Monoclinic Li2Se2AsPS2 from first principles

This crystal was built from LiSeAsS (Pm; itself a constructed crystal) by making a 1 + 1 superlattice of As and P (001) planes (on the ordered crystal's own axes).

Method
GPAW relaxed the cell in PBEsol, with GPAW's PBE PAW data sets, plane waves to 400 eV, Gaussian smearing of 0.02 eV. A copy was also relaxed with r2SCAN (VASP) and LDA (VASP).

Computing times, on virtual CPUs of a shared AMD EPYC server
Method | k-points | One run
PBEsol (GPAW) | 7×6×2 | 42 s on 2 CPUs
LDA (VASP) | 7×6×2 | not given
r2SCAN (VASP) | 7×6×2 | not given
RPA@r2SCAN (VASP) | n/a | not given
One run is the wall time to compute the 8-atom cell from scratch, at fixed geometry with those k-points, plus any analysis of its bands, orbitals and charges, which differs between methods. The RPA's time for a cell covers about twenty starts of its program, on the primitive cell and several k-meshes, which count as one run.

The formation energy's elemental references include orthorhombic P and the S8 molecule.

Structure
data_Li2Se2AsPS2
_symmetry_space_group_name_H-M 'Pm'
_symmetry_Int_Tables_number 6
_cell_length_a 3.775
_cell_length_b 3.662
_cell_length_c 11.075
_cell_angle_alpha 90
_cell_angle_beta 93.43
_cell_angle_gamma 90
loop_
_atom_site_label
_atom_site_fract_x
_atom_site_fract_y
_atom_site_fract_z
Li1 0.0111 0 0.9965
Li2 0.031 0 0.5023
S1 0.5197 0.5 0.979
S2 0.5334 0.5 0.4872
P1 0.4607 0.5 0.7918
As1 0.4819 0.5 0.2884
Se1 0.0487 0 0.7468
Se2 0.0287 0 0.2403

Properties
Property | Method and value
Formation energy (eV/atom) | PBEsol gives −0.617, r2SCAN gives −0.682, LDA gives −0.665
Volume per atom (Å³) | PBEsol gives 19.11, r2SCAN gives 20.10, LDA gives 18.44
Bulk modulus (GPa) | PBEsol gives 37, LDA gives 42
Shear modulus (GPa) | PBEsol gives 24, LDA gives 26
Debye temperature from elasticity (K) | PBEsol gives 312, LDA gives 326

OFR2 in the program VASP has no result, as its relaxation didn't settle in 14 steps.

Stability
At 0 K, PBEsol finds no imaginary vibration at the zone centre. The RPA's numerical error is about 5 meV per atom in a crystal with a clear gap and 15 in one without, or at times three times that, so it doesn't resolve smaller differences. In RPA@r2SCAN (VASP), at the PBEsol geometry and so with some strain energy, this crystal's formation energy from the elements is −0.697 eV/atom.